Relaxed point defects in Sn4ZrLuGaO13 (C2/m)

Each is one defect in a periodic cell, named by the atoms that it adds and removes. Nearby atoms may have rearranged, and its site needn't be the most stable one. Unless it was free, the lattice is the bulk crystal's, which may come from another functional.

One O vacancy (Ga6Lu6O77Sn24Zr6, charge +2), loosely relaxed in r2SCAN:
119
Lattice="0 -9.6457 0 -3.5717 -4.8229 -12.3553 12.915 -4.8229 0.0532" pbc="T T T"
Sn -3.549 -14.468 -12.346
O 0.376 -9.646 -11.855
O 0.408 -12.853 -11.843
O 0.408 -6.439 -11.842
O 7.427 -16.081 -11.461
O 7.426 -12.856 -11.462
O 7.432 -9.646 -11.431
O -2.983 -9.645 -11.289
O -2.943 -12.834 -11.211
O -2.943 -6.458 -11.211
Ga 0.7 -11.245 -10.967
Ga 0.699 -8.046 -10.966
Ga 0.73 -14.468 -10.944
Sn 6.27 -14.468 -10.888
Sn 6.262 -11.248 -10.877
Sn 6.262 -8.042 -10.878
O 5.017 -16.085 -10.405
O 2.517 -14.469 -10.404
O 5.017 -12.852 -10.404
O 4.998 -9.645 -10.367
O 2.432 -11.236 -10.29
O 2.432 -8.056 -10.291
O -0.537 -4.822 -9.564
O -0.508 -11.183 -9.49
O -0.509 -8.108 -9.489
Lu -2.206 -9.647 -9.409
Sn 3.344 -12.883 -9.269
Sn 3.344 -6.41 -9.269
Lu -2.174 -12.856 -9.191
Sn 3.295 -9.645 -9.228
Lu -2.173 -6.433 -9.191
O 7.058 -14.468 -9.005
O 7.047 -11.262 -8.992
O 7.047 -8.029 -8.992
O 9.547 -9.645 -8.558
O 9.589 -16.025 -8.532
O 9.591 -12.912 -8.531
O 4.008 -14.469 -8.151
O 1.583 -12.979 -8.246
O 1.585 -6.312 -8.247
O 3.858 -11.252 -8.094
O 1.387 -9.644 -8.131
O 3.86 -8.04 -8.093
Zr 7.68 -16.071 -7.776
Zr 7.681 -12.866 -7.775
Zr 7.661 -9.645 -7.781
Sn 0.522 -11.41 -7.653
Sn 0.522 -7.877 -7.653
Sn 0.277 -4.825 -7.564
O -0.888 -12.815 -7.308
O -0.891 -6.476 -7.307
O 5.845 -12.851 -6.696
O 5.833 -9.646 -6.702
O 5.845 -6.44 -6.696
O 8.214 -11.253 -6.574
O 8.214 -8.038 -6.573
O 8.179 -14.469 -6.549
Sn 4.664 -11.254 -6.127
Sn 4.665 -8.037 -6.127
Sn 4.669 -4.823 -6.148
O 1.079 -11.24 -5.76
O 1.079 -8.052 -5.76
O 1.101 -4.823 -5.733
O 3.458 -12.862 -5.635
O 3.458 -9.645 -5.629
O 3.458 -6.43 -5.635
O 10.251 -12.878 -5.008
O 10.256 -9.645 -5.014
O 10.252 -6.413 -5.008
Sn 8.991 -14.468 -4.691
Sn 9.018 -11.254 -4.713
Sn 9.018 -8.036 -4.713
Zr 1.663 -9.646 -4.482
Zr 1.656 -6.426 -4.489
Zr 1.656 -3.22 -4.489
O 5.378 -11.25 -4.163
O 5.378 -8.04 -4.163
O 5.384 -4.822 -4.175
O 7.81 -12.852 -4.097
O 7.816 -9.645 -4.104
O 7.81 -6.438 -4.096
O -0.206 -9.646 -3.759
O -0.191 -6.439 -3.717
O -0.192 -3.206 -3.716
O 2.322 -11.252 -3.326
O 2.321 -8.04 -3.326
O 2.32 -4.823 -3.329
Sn 6.064 -12.859 -3.06
Lu 11.467 -12.865 -3.112
Sn 6.074 -9.645 -3.055
Lu 11.471 -9.646 -3.134
Sn 6.063 -6.43 -3.06
Lu 11.467 -6.425 -3.112
O 9.862 -14.468 -2.703
O 9.872 -11.256 -2.711
O 9.872 -8.035 -2.711
O 6.864 -11.254 -1.936
O 4.368 -9.646 -1.885
O 6.865 -8.035 -1.936
O 4.362 -6.429 -1.889
O 6.86 -4.822 -1.94
O 4.362 -3.217 -1.889
Sn 3.12 -11.252 -1.43
Sn 3.12 -8.04 -1.43
Sn 3.109 -4.823 -1.444
Ga 8.626 -11.254 -1.325
Ga 8.627 -8.036 -1.325
Ga 8.619 -4.822 -1.32
O 12.305 -12.892 -1.112
O 12.289 -9.646 -1.133
O 12.304 -6.399 -1.112
O 1.947 -9.646 -0.863
O 1.934 -6.432 -0.883
O 1.934 -3.214 -0.883
O 8.9 -12.863 -0.401
O 8.907 -9.645 -0.408
O 8.9 -6.427 -0.401
Sn -0.018 -6.448 -0.072
Sn -0.019 -3.198 -0.073

One O vacancy (Ga6Lu6O77Sn24Zr6, charge +1, atomic moments summing to 0.7 μB), loosely relaxed in r2SCAN:
119
Lattice="0 -9.6457 0 -3.5717 -4.8229 -12.3553 12.915 -4.8229 0.0532" pbc="T T T"
Sn -3.564 -4.822 -12.347
O 0.432 -12.86 -11.875
O 0.417 -9.646 -11.882
O 0.431 -6.432 -11.874
O 7.411 -16.076 -11.452
O 7.411 -12.86 -11.452
O 7.416 -9.645 -11.431
O -2.987 -9.646 -11.261
O -2.957 -12.84 -11.212
O -2.957 -6.451 -11.212
Ga 0.72 -14.468 -10.961
Ga 0.724 -11.252 -10.984
Ga 0.725 -8.041 -10.984
Sn 6.245 -14.468 -10.869
Sn 6.245 -11.253 -10.866
Sn 6.245 -8.036 -10.866
O 4.997 -16.077 -10.38
O 2.485 -14.469 -10.361
O 4.997 -12.859 -10.38
O 4.999 -9.645 -10.369
O 2.468 -11.25 -10.338
O 2.468 -8.041 -10.338
O -0.534 -11.219 -9.58
O -0.533 -8.074 -9.578
O -0.541 -4.823 -9.587
Lu -2.165 -9.646 -9.373
Lu -2.165 -12.858 -9.195
Sn 3.298 -12.868 -9.239
Sn 3.292 -9.646 -9.234
Lu -2.165 -6.434 -9.195
Sn 3.299 -6.424 -9.24
O 7.052 -14.468 -8.992
O 7.046 -11.264 -8.986
O 7.046 -8.026 -8.986
O 9.532 -9.646 -8.587
O 9.587 -16.03 -8.539
O 9.587 -12.908 -8.54
O 1.525 -12.883 -8.22
O 1.472 -9.646 -8.209
O 1.525 -6.408 -8.221
O 3.954 -14.469 -8.123
O 3.912 -11.253 -8.107
O 3.912 -8.039 -8.107
Zr 7.695 -16.071 -7.776
Zr 7.695 -12.865 -7.776
Zr 7.671 -9.645 -7.784
Sn 0.373 -11.302 -7.612
Sn 0.375 -7.99 -7.613
Sn 0.301 -4.822 -7.584
O -0.922 -12.852 -7.31
O -0.92 -6.44 -7.31
O 5.86 -12.857 -6.691
O 5.85 -9.646 -6.693
O 5.859 -6.434 -6.691
O 8.223 -11.251 -6.569
O 8.223 -8.04 -6.569
O 8.193 -14.468 -6.545
Sn 4.678 -14.468 -6.147
Sn 4.672 -11.255 -6.14
Sn 4.672 -8.036 -6.141
O 1.113 -11.244 -5.739
O 1.113 -8.048 -5.739
O 1.117 -4.823 -5.738
O 3.478 -12.862 -5.625
O 3.478 -9.646 -5.623
O 3.478 -6.429 -5.626
O 10.258 -12.874 -5
O 10.261 -9.645 -5.001
O 10.258 -6.416 -5
Sn 9.004 -14.468 -4.688
Sn 9.025 -11.254 -4.709
Sn 9.026 -8.036 -4.709
Zr 1.67 -9.647 -4.496
Zr 1.663 -6.429 -4.506
Zr 1.662 -3.217 -4.505
O 5.393 -11.251 -4.173
O 5.393 -8.038 -4.173
O 5.397 -4.822 -4.175
O 7.819 -12.853 -4.089
O 7.822 -9.644 -4.098
O 7.819 -6.436 -4.089
O -0.197 -9.646 -3.744
O -0.185 -6.437 -3.714
O -0.185 -3.209 -3.713
O 2.327 -11.256 -3.319
O 2.327 -8.036 -3.319
O 2.326 -4.824 -3.327
Sn 6.066 -12.858 -3.06
Lu 11.48 -12.864 -3.112
Sn 6.071 -9.645 -3.061
Lu 11.484 -9.646 -3.129
Sn 6.066 -6.431 -3.06
Lu 11.48 -6.427 -3.112
O 9.869 -14.468 -2.696
O 9.876 -11.255 -2.704
O 9.876 -8.036 -2.704
O 6.867 -11.252 -1.938
O 4.364 -9.646 -1.904
O 6.867 -8.037 -1.939
O 4.363 -6.429 -1.9
O 6.866 -4.822 -1.941
O 4.363 -3.217 -1.9
Sn 3.116 -11.253 -1.433
Sn 3.116 -8.038 -1.433
Sn 3.11 -4.823 -1.444
Ga 8.627 -11.253 -1.322
Ga 8.627 -8.037 -1.323
Ga 8.623 -4.822 -1.315
O 12.294 -12.882 -1.105
O 12.285 -9.645 -1.12
O 12.294 -6.408 -1.104
O 1.94 -9.646 -0.861
O 1.932 -6.43 -0.874
O 1.932 -3.216 -0.874
O 8.894 -12.86 -0.397
O 8.896 -9.645 -0.402
O 8.894 -6.43 -0.397
Sn 12.895 -11.266 0.001
Sn 12.895 -8.026 0.001

One Lu vacancy (Ga6Lu5O78Sn24Zr6, charge -3), loosely relaxed in r2SCAN:
119
Lattice="0 -9.6457 0 -3.5717 -4.8229 -12.3553 12.915 -4.8229 0.0532" pbc="T T T"
Sn 9.342 -12.895 -12.251
Sn 9.333 -9.646 -12.294
Sn 9.343 -16.044 -12.249
O 0.48 -12.865 -11.959
O 0.48 -6.426 -11.958
O 0.509 -9.646 -11.948
O 7.376 -9.647 -11.451
O 7.357 -16.083 -11.444
O 7.357 -12.856 -11.445
O -2.96 -12.874 -11.225
O -2.985 -9.646 -11.225
O -2.961 -6.419 -11.226
Ga 0.691 -14.468 -10.998
Ga 0.727 -11.253 -10.995
Ga 0.728 -8.039 -10.996
Sn 6.213 -14.47 -10.836
Sn 6.213 -11.255 -10.837
Sn 6.213 -8.039 -10.836
O 4.951 -16.077 -10.383
O 2.455 -14.47 -10.361
O 4.951 -12.862 -10.383
O 2.507 -11.263 -10.396
O 4.961 -9.647 -10.4
O 2.507 -8.031 -10.396
O -0.417 -11.373 -9.608
O -0.417 -7.92 -9.609
O -0.53 -4.823 -9.623
Sn 3.244 -12.861 -9.222
Lu -2.135 -12.72 -9.228
Sn 3.26 -9.647 -9.244
Lu -2.136 -6.574 -9.229
Sn 3.244 -6.433 -9.222
O 6.964 -14.468 -8.964
O 7.003 -11.229 -8.972
O 7.003 -8.062 -8.972
O 9.475 -16.096 -8.575
O 9.476 -12.841 -8.57
O 9.584 -9.646 -8.622
O 1.531 -12.864 -8.155
O 1.526 -9.648 -8.238
O 1.531 -6.43 -8.155
O 3.945 -14.47 -8.129
O 3.948 -11.252 -8.133
O 3.948 -8.042 -8.133
Zr 7.767 -16.059 -7.823
Zr 7.766 -12.879 -7.823
Zr 7.772 -9.647 -7.809
Sn 0.231 -11.22 -7.643
Sn 0.232 -8.074 -7.644
Sn 0.285 -4.824 -7.628
O -0.942 -12.874 -7.309
O -0.942 -6.42 -7.311
O -0.829 -9.646 -7.056
O 5.863 -12.854 -6.663
O 5.876 -9.646 -6.686
O 5.863 -6.439 -6.664
O 8.173 -14.469 -6.507
O 8.204 -11.236 -6.526
O 8.206 -8.055 -6.527
Sn 4.706 -14.47 -6.168
Sn 4.698 -11.253 -6.172
Sn 4.698 -8.04 -6.172
O 1.157 -11.285 -5.773
O 1.157 -8.008 -5.775
O 1.105 -4.824 -5.745
O 3.505 -12.868 -5.605
O 3.504 -9.646 -5.62
O 3.505 -6.425 -5.605
O 10.273 -12.852 -4.952
O 10.261 -9.646 -4.971
O 10.273 -6.439 -4.952
Sn 9.05 -14.468 -4.713
Sn 9.029 -11.254 -4.698
Sn 9.029 -8.038 -4.698
Zr 1.623 -9.646 -4.614
Zr 1.669 -6.434 -4.555
Zr 1.669 -3.214 -4.555
O 5.42 -11.251 -4.181
O 5.42 -8.04 -4.181
O 5.422 -4.823 -4.179
O 7.849 -12.863 -4.041
O 7.844 -9.645 -4.039
O 7.85 -6.428 -4.042
O -0.186 -9.645 -3.699
O -0.185 -6.439 -3.724
O -0.184 -3.209 -3.722
O 2.311 -11.236 -3.352
O 2.311 -8.057 -3.352
O 2.321 -4.824 -3.333
Sn 6.07 -12.861 -3.069
Lu 11.506 -12.856 -3.075
Sn 6.067 -9.645 -3.064
Lu 11.51 -9.647 -3.109
Sn 6.07 -6.43 -3.069
Lu 11.507 -6.434 -3.076
O 9.89 -14.469 -2.679
O 9.882 -11.25 -2.682
O 9.883 -8.042 -2.682
O 4.35 -9.646 -1.952
O 4.353 -6.431 -1.954
O 4.352 -3.215 -1.954
O 6.861 -11.254 -1.926
O 6.862 -8.038 -1.927
O 6.86 -4.823 -1.925
Sn 3.096 -11.252 -1.473
Sn 3.096 -8.04 -1.473
Sn 3.1 -4.824 -1.446
Ga 8.627 -11.253 -1.313
Ga 8.628 -8.041 -1.313
Ga 8.624 -4.824 -1.318
O 12.289 -12.843 -1.072
O 12.245 -9.647 -1.112
O 12.288 -6.449 -1.073
O 1.931 -9.646 -0.882
O 1.936 -6.437 -0.894
O 1.936 -3.21 -0.896
O 8.874 -12.863 -0.397
O 8.863 -9.647 -0.389
O 8.874 -6.431 -0.397

One Lu vacancy (Ga6Lu5O78Sn24Zr6, charge -2, atomic moments summing to 0.8 μB), loosely relaxed in r2SCAN:
119
Lattice="0 -9.6457 0 -3.5717 -4.8229 -12.3553 12.915 -4.8229 0.0532" pbc="T T T"
Sn 9.338 -16.063 -12.255
Sn 9.338 -12.876 -12.255
Sn 9.334 -9.646 -12.291
O 0.475 -12.864 -11.95
O 0.502 -9.646 -11.946
O 0.475 -6.428 -11.949
O 7.367 -16.078 -11.441
O 7.367 -12.861 -11.441
O 7.383 -9.646 -11.446
O -2.958 -12.872 -11.217
O -2.976 -9.646 -11.21
O -2.959 -6.42 -11.218
Ga 0.693 -14.468 -10.994
Ga 0.727 -11.251 -10.996
Ga 0.728 -8.042 -10.997
Sn 6.209 -14.47 -10.843
Sn 6.216 -11.253 -10.842
Sn 6.216 -8.039 -10.842
O 4.958 -16.079 -10.383
O 2.457 -14.47 -10.358
O 4.959 -12.86 -10.383
O 2.501 -11.26 -10.383
O 4.967 -9.646 -10.392
O 2.501 -8.034 -10.382
O -0.416 -11.364 -9.599
O -0.416 -7.928 -9.6
O -0.533 -4.823 -9.617
Sn 3.252 -12.863 -9.224
Lu -2.131 -12.722 -9.226
Sn 3.262 -9.647 -9.239
Lu -2.132 -6.569 -9.226
Sn 3.252 -6.431 -9.224
O 6.972 -14.469 -8.967
O 7.017 -11.237 -8.976
O 7.017 -8.054 -8.976
O 9.486 -16.05 -8.601
O 9.486 -12.888 -8.601
O 9.589 -9.645 -8.621
O 1.539 -12.875 -8.153
O 1.516 -9.647 -8.223
O 1.539 -6.42 -8.152
O 3.953 -14.47 -8.131
O 3.944 -11.251 -8.128
O 3.944 -8.043 -8.128
Zr 7.744 -16.059 -7.816
Zr 7.743 -12.879 -7.816
Zr 7.773 -9.646 -7.812
Sn 0.265 -11.246 -7.654
Sn 0.266 -8.048 -7.654
Sn 0.279 -4.824 -7.624
O -0.944 -12.865 -7.31
O -0.943 -6.428 -7.31
O -0.857 -9.647 -7.087
O 5.862 -12.857 -6.668
O 5.884 -9.647 -6.688
O 5.862 -6.436 -6.669
O 8.188 -14.469 -6.52
O 8.231 -11.248 -6.546
O 8.231 -8.044 -6.545
Sn 4.694 -14.47 -6.165
Sn 4.697 -11.252 -6.169
Sn 4.697 -8.041 -6.169
O 1.13 -11.263 -5.772
O 1.129 -8.031 -5.772
O 1.096 -4.824 -5.746
O 3.496 -12.863 -5.612
O 3.502 -9.647 -5.621
O 3.496 -6.43 -5.613
O 10.274 -12.857 -4.958
O 10.268 -9.646 -4.967
O 10.273 -6.434 -4.957
Sn 9.042 -14.468 -4.706
Sn 9.033 -11.254 -4.7
Sn 9.033 -8.037 -4.699
Zr 1.641 -9.647 -4.579
Zr 1.66 -6.433 -4.557
Zr 1.66 -3.214 -4.556
O 5.416 -11.252 -4.183
O 5.416 -8.04 -4.184
O 5.415 -4.823 -4.182
O 7.843 -12.861 -4.054
O 7.84 -9.646 -4.058
O 7.843 -6.43 -4.054
O -0.185 -9.646 -3.702
O -0.187 -6.438 -3.719
O -0.187 -3.208 -3.718
O 2.308 -11.247 -3.346
O 2.308 -8.047 -3.346
O 2.311 -4.824 -3.338
Sn 6.067 -12.861 -3.071
Lu 11.5 -12.859 -3.078
Sn 6.066 -9.646 -3.068
Lu 11.508 -9.646 -3.099
Sn 6.067 -6.431 -3.071
Lu 11.5 -6.432 -3.078
O 9.884 -14.469 -2.68
O 9.882 -11.25 -2.682
O 9.883 -8.042 -2.682
O 4.345 -9.647 -1.953
O 4.347 -6.432 -1.952
O 4.347 -3.215 -1.952
O 6.86 -11.254 -1.932
O 6.86 -8.038 -1.932
O 6.858 -4.823 -1.931
Sn 3.097 -11.254 -1.465
Sn 3.097 -8.039 -1.465
Sn 3.1 -4.824 -1.451
Ga 8.623 -11.254 -1.316
Ga 8.623 -8.039 -1.316
Ga 8.62 -4.823 -1.317
O 12.287 -12.849 -1.072
O 12.275 -9.646 -1.093
O 12.286 -6.443 -1.072
O 1.928 -9.647 -0.878
O 1.932 -6.431 -0.879
O 1.931 -3.216 -0.88
O 8.876 -12.862 -0.396
O 8.867 -9.646 -0.393
O 8.876 -6.431 -0.396

One Ga vacancy (Ga5Lu6O78Sn24Zr6, charge -3), loosely relaxed in r2SCAN:
119
Lattice="0 -9.6457 0 -3.5717 -4.8229 -12.3553 12.915 -4.8229 0.0532" pbc="T T T"
O 0.344 -12.76 -11.958
O 0.342 -6.531 -11.956
O 0.41 -9.645 -11.923
O 7.4 -16.067 -11.428
O 7.401 -12.867 -11.428
O 7.4 -9.644 -11.432
O -2.981 -12.853 -11.228
O -2.97 -9.645 -11.205
O -2.981 -6.437 -11.228
Ga 0.699 -11.288 -11.023
Ga 0.698 -8.004 -11.023
Sn 6.204 -14.467 -10.837
Sn 6.237 -11.25 -10.845
Sn 6.237 -8.037 -10.845
O 5.021 -16.102 -10.36
O 2.67 -14.468 -10.364
O 5.022 -12.832 -10.36
O 2.459 -11.23 -10.352
O 4.991 -9.644 -10.375
O 2.459 -8.061 -10.352
O -0.511 -11.212 -9.579
O -0.511 -8.078 -9.578
O -0.638 -4.821 -9.444
Lu -2.04 -12.882 -9.264
Sn 3.223 -12.899 -9.276
Lu -2.04 -6.406 -9.264
Sn 3.222 -6.391 -9.276
Lu -2.117 -9.645 -9.195
Sn 3.252 -9.645 -9.235
O 7.052 -14.467 -8.971
O 7.05 -11.25 -8.969
O 7.05 -8.037 -8.969
O 9.559 -16.088 -8.575
O 9.56 -12.846 -8.575
O 9.53 -9.644 -8.638
O 3.978 -14.468 -8.074
O 1.547 -12.842 -8.119
O 3.949 -11.267 -8.146
O 1.544 -9.645 -8.135
O 3.949 -8.022 -8.146
O 1.547 -6.448 -8.118
Zr 7.726 -16.079 -7.794
Zr 7.727 -12.855 -7.794
Zr 7.74 -9.644 -7.797
Sn 0.292 -4.822 -7.651
Sn 0.324 -11.25 -7.57
Sn 0.324 -8.04 -7.57
O -0.929 -12.814 -7.262
O -0.925 -9.645 -7.289
O -0.928 -6.475 -7.262
O 5.898 -12.849 -6.677
O 5.869 -9.644 -6.714
O 5.897 -6.439 -6.677
O 8.237 -14.467 -6.548
O 8.239 -11.246 -6.544
O 8.239 -8.042 -6.544
Sn 4.692 -14.467 -6.174
Sn 4.68 -11.253 -6.19
Sn 4.679 -8.035 -6.19
O 1.105 -4.821 -5.751
O 1.132 -11.218 -5.7
O 1.133 -8.07 -5.7
O 3.512 -12.853 -5.602
O 3.508 -9.644 -5.607
O 3.512 -6.435 -5.603
O 10.26 -12.86 -4.963
O 10.258 -9.643 -4.964
O 10.26 -6.427 -4.964
Sn 9.024 -14.466 -4.689
Sn 9.023 -11.25 -4.685
Sn 9.023 -8.036 -4.685
Zr 1.669 -6.427 -4.543
Zr 1.669 -3.215 -4.543
Zr 1.716 -9.644 -4.438
O 5.442 -11.249 -4.22
O 5.441 -8.038 -4.221
O 5.449 -4.82 -4.224
O 7.831 -12.86 -4.069
O 7.826 -9.643 -4.063
O 7.831 -6.426 -4.069
O -0.174 -9.643 -3.682
O -0.193 -6.426 -3.711
O -0.193 -3.215 -3.711
O 2.318 -4.821 -3.362
O 2.334 -11.288 -3.311
O 2.333 -8 -3.311
Sn 6.045 -12.858 -3.083
Lu 11.505 -12.858 -3.099
Sn 6.038 -9.643 -3.068
Lu 11.499 -9.643 -3.098
Sn 6.045 -6.429 -3.083
Lu 11.506 -6.429 -3.099
O 9.877 -14.467 -2.687
O 9.871 -11.252 -2.683
O 9.871 -8.034 -2.683
O 6.86 -11.257 -1.952
O 4.308 -9.644 -2.019
O 6.86 -8.03 -1.952
O 4.332 -6.4 -2
O 6.865 -4.821 -1.952
O 4.333 -3.243 -1.999
Sn 3.085 -4.822 -1.456
Sn 3.108 -11.252 -1.382
Sn 3.109 -8.036 -1.382
Ga 8.608 -11.251 -1.312
Ga 8.608 -8.035 -1.312
Ga 8.616 -4.82 -1.319
O 12.227 -12.856 -1.078
O 12.227 -9.645 -1.076
O 12.227 -6.433 -1.077
O 1.834 -9.644 -1.003
O 1.845 -6.398 -0.965
O 1.845 -3.245 -0.965
O 8.881 -12.86 -0.398
O 8.883 -9.643 -0.399
O 8.881 -6.426 -0.398
Sn 12.901 -11.247 0.046
Sn 0.004 -9.645 -0.018
Sn 12.901 -8.043 0.045

One Ga vacancy (Ga5Lu6O78Sn24Zr6, charge -2, atomic moments summing to 0.9 μB), loosely relaxed in r2SCAN:
119
Lattice="0 -9.6457 0 -3.5717 -4.8229 -12.3553 12.915 -4.8229 0.0532" pbc="T T T"
O 0.335 -12.779 -11.928
O 0.408 -9.644 -11.903
O 0.332 -6.509 -11.926
O 7.407 -16.069 -11.426
O 7.408 -12.864 -11.427
O 7.406 -9.643 -11.431
O -2.977 -12.856 -11.232
O -2.964 -9.645 -11.211
O -2.979 -6.433 -11.233
Ga 0.702 -11.286 -11.012
Ga 0.702 -8.002 -11.013
Sn 6.24 -11.25 -10.85
Sn 6.239 -8.037 -10.85
Sn 6.217 -14.466 -10.846
O 5.023 -16.095 -10.361
O 2.656 -14.467 -10.364
O 5.023 -12.838 -10.361
O 4.994 -9.644 -10.375
O 2.461 -11.234 -10.349
O 2.46 -8.056 -10.348
O -0.519 -11.229 -9.574
O -0.52 -8.061 -9.574
O -0.608 -4.824 -9.465
Lu -2.093 -12.853 -9.267
Sn 3.243 -12.89 -9.273
Lu -2.094 -6.436 -9.27
Sn 3.242 -6.398 -9.273
Lu -2.122 -9.646 -9.206
Sn 3.262 -9.645 -9.237
O 7.05 -14.467 -8.972
O 7.055 -11.247 -8.973
O 7.055 -8.04 -8.973
O 9.554 -16.084 -8.581
O 9.554 -12.851 -8.584
O 9.558 -9.645 -8.622
O 1.541 -9.645 -8.151
O 3.964 -14.467 -8.073
O 1.544 -12.841 -8.14
O 3.949 -11.266 -8.142
O 3.949 -8.023 -8.142
O 1.544 -6.447 -8.138
Zr 7.707 -16.077 -7.788
Zr 7.707 -12.856 -7.788
Zr 7.729 -9.643 -7.79
Sn 0.326 -11.246 -7.578
Sn 0.327 -8.043 -7.58
Sn 0.354 -4.82 -7.619
O -0.926 -12.853 -7.307
O -0.925 -9.644 -7.298
O -0.926 -6.434 -7.31
O 5.889 -12.852 -6.678
O 5.872 -9.644 -6.712
O 5.889 -6.437 -6.678
O 8.239 -14.467 -6.556
O 8.239 -11.248 -6.551
O 8.239 -8.04 -6.551
Sn 4.684 -14.467 -6.164
Sn 4.678 -11.251 -6.181
Sn 4.678 -8.037 -6.181
O 1.121 -11.232 -5.71
O 1.12 -8.056 -5.71
O 1.117 -4.821 -5.735
O 3.505 -12.851 -5.606
O 3.499 -9.644 -5.616
O 3.504 -6.437 -5.606
O 10.261 -12.856 -4.975
O 10.257 -9.644 -4.972
O 10.261 -6.431 -4.975
Sn 9.027 -14.466 -4.694
Sn 9.019 -11.25 -4.686
Sn 9.019 -8.036 -4.686
Zr 1.704 -9.644 -4.453
Zr 1.676 -6.433 -4.518
Zr 1.676 -3.21 -4.518
O 5.433 -11.25 -4.213
O 5.433 -8.037 -4.213
O 5.434 -4.821 -4.212
O 7.828 -12.862 -4.077
O 7.822 -9.643 -4.069
O 7.828 -6.425 -4.077
O -0.176 -9.644 -3.69
O -0.19 -6.426 -3.711
O -0.19 -3.217 -3.711
O 2.33 -4.822 -3.351
O 2.336 -11.275 -3.311
O 2.337 -8.014 -3.312
Sn 6.048 -12.858 -3.077
Lu 11.499 -12.859 -3.104
Sn 6.04 -9.643 -3.063
Lu 11.492 -9.644 -3.101
Sn 6.049 -6.429 -3.077
Lu 11.499 -6.43 -3.104
O 9.877 -14.467 -2.693
O 9.87 -11.254 -2.687
O 9.87 -8.034 -2.687
O 6.861 -11.256 -1.951
O 4.316 -9.644 -1.995
O 6.862 -8.03 -1.95
O 4.34 -6.409 -1.97
O 6.866 -4.821 -1.95
O 4.339 -3.235 -1.971
Sn 3.11 -11.248 -1.378
Sn 3.109 -8.041 -1.379
Sn 3.093 -4.821 -1.444
Ga 8.611 -11.251 -1.313
Ga 8.611 -8.035 -1.313
Ga 8.618 -4.82 -1.321
O 12.232 -12.854 -1.083
O 12.23 -9.645 -1.081
O 12.232 -6.435 -1.083
O 1.841 -9.644 -0.988
O 1.856 -6.403 -0.956
O 1.856 -3.24 -0.957
O 8.886 -12.86 -0.398
O 8.888 -9.643 -0.398
O 8.886 -6.426 -0.398
Sn 12.901 -11.246 0.037
Sn -0.004 -9.644 -0.029
Sn 12.901 -8.044 0.037

One Zr vacancy (Ga6Lu6O78Sn24Zr5, charge -4), loosely relaxed in r2SCAN:
119
Lattice="0 -9.6457 0 -3.5717 -4.8229 -12.3553 12.915 -4.8229 0.0532" pbc="T T T"
Sn 9.332 -16.078 -12.296
Sn 9.332 -12.861 -12.296
Sn 9.339 -9.647 -12.252
O 0.462 -12.861 -11.921
O 0.452 -9.647 -11.92
O 0.462 -6.431 -11.92
O 7.371 -16.056 -11.564
O 7.37 -12.884 -11.564
O 7.378 -9.647 -11.521
O -2.922 -12.843 -11.223
O -2.931 -9.647 -11.234
O -2.923 -6.451 -11.223
Ga 0.694 -14.469 -10.98
Ga 0.714 -11.254 -10.987
Ga 0.714 -8.039 -10.988
Sn 6.222 -11.255 -10.877
Sn 6.221 -8.039 -10.878
Sn 6.243 -14.47 -10.815
O 4.897 -16.052 -10.501
O 4.897 -12.888 -10.501
O 4.93 -9.647 -10.461
O 2.446 -14.471 -10.366
O 2.467 -11.249 -10.373
O 2.467 -8.046 -10.373
O -0.509 -11.249 -9.612
O -0.509 -8.046 -9.612
O -0.529 -4.825 -9.608
Sn 3.288 -12.865 -9.258
Sn 3.288 -6.431 -9.258
Lu -2.166 -9.648 -9.208
Sn 3.305 -9.648 -9.24
Lu -2.25 -12.897 -9.133
O 6.911 -11.467 -9.088
O 6.911 -7.826 -9.089
Lu -2.251 -6.399 -9.134
O 6.992 -14.47 -8.97
O 9.528 -16.039 -8.615
O 9.528 -12.903 -8.615
O 9.571 -9.647 -8.637
O 1.529 -12.867 -8.223
O 1.538 -9.648 -8.215
O 1.529 -6.429 -8.223
O 3.918 -14.471 -8.126
O 3.915 -11.265 -8.128
O 3.915 -8.03 -8.128
Zr 7.67 -16.226 -7.782
Zr 7.67 -12.713 -7.782
Sn 0.32 -11.257 -7.635
Sn 0.32 -8.039 -7.635
Sn 0.303 -4.825 -7.634
O -0.901 -12.855 -7.308
O -0.905 -9.648 -7.33
O -0.9 -6.44 -7.308
O 5.824 -12.881 -6.652
O 5.824 -6.414 -6.652
O 8.177 -14.47 -6.554
O 5.853 -9.648 -6.572
O 8.234 -11.425 -6.435
O 8.234 -7.87 -6.437
Sn 4.734 -11.227 -6.163
Sn 4.735 -8.068 -6.163
Sn 4.675 -4.825 -6.146
O 1.102 -11.257 -5.755
O 1.102 -8.038 -5.756
O 1.123 -4.824 -5.765
O 3.482 -12.845 -5.606
O 3.436 -9.648 -5.602
O 3.482 -6.45 -5.606
O 10.31 -12.881 -4.936
O 10.314 -9.647 -4.941
O 10.31 -6.413 -4.937
Sn 9.031 -14.47 -4.767
Sn 9.057 -11.249 -4.707
Sn 9.057 -8.044 -4.708
Zr 1.662 -9.647 -4.541
Zr 1.663 -6.436 -4.549
Zr 1.663 -3.212 -4.548
O 5.405 -4.824 -4.15
O 5.399 -11.268 -4.132
O 5.399 -8.026 -4.132
O 7.896 -9.646 -3.955
O 7.899 -12.886 -3.933
O 7.898 -6.407 -3.933
O -0.179 -9.646 -3.706
O -0.174 -6.436 -3.714
O -0.174 -3.211 -3.714
O 2.308 -11.258 -3.327
O 2.308 -8.037 -3.327
O 2.319 -4.825 -3.34
Lu 11.487 -12.868 -3.078
Sn 6.091 -9.646 -3.062
Lu 11.501 -9.646 -3.091
Lu 11.488 -6.424 -3.079
Sn 6.093 -12.864 -3.04
Sn 6.093 -6.429 -3.04
O 9.926 -14.47 -2.663
O 9.92 -11.252 -2.664
O 9.92 -8.041 -2.664
O 6.85 -11.251 -1.888
O 4.353 -9.647 -1.931
O 6.85 -8.042 -1.888
O 4.354 -6.43 -1.921
O 6.829 -4.824 -1.866
O 4.354 -3.218 -1.92
Sn 3.108 -11.254 -1.452
Sn 3.108 -8.04 -1.453
Sn 3.104 -4.824 -1.457
Ga 8.636 -11.245 -1.316
Ga 8.637 -8.049 -1.316
Ga 8.631 -4.824 -1.348
O 12.349 -12.873 -1.096
O 12.377 -9.647 -1.124
O 12.348 -6.42 -1.096
O 1.95 -9.647 -0.857
O 1.945 -6.432 -0.876
O 1.945 -3.217 -0.876
O 8.879 -12.866 -0.423
O 8.894 -9.647 -0.411
O 8.879 -6.428 -0.423
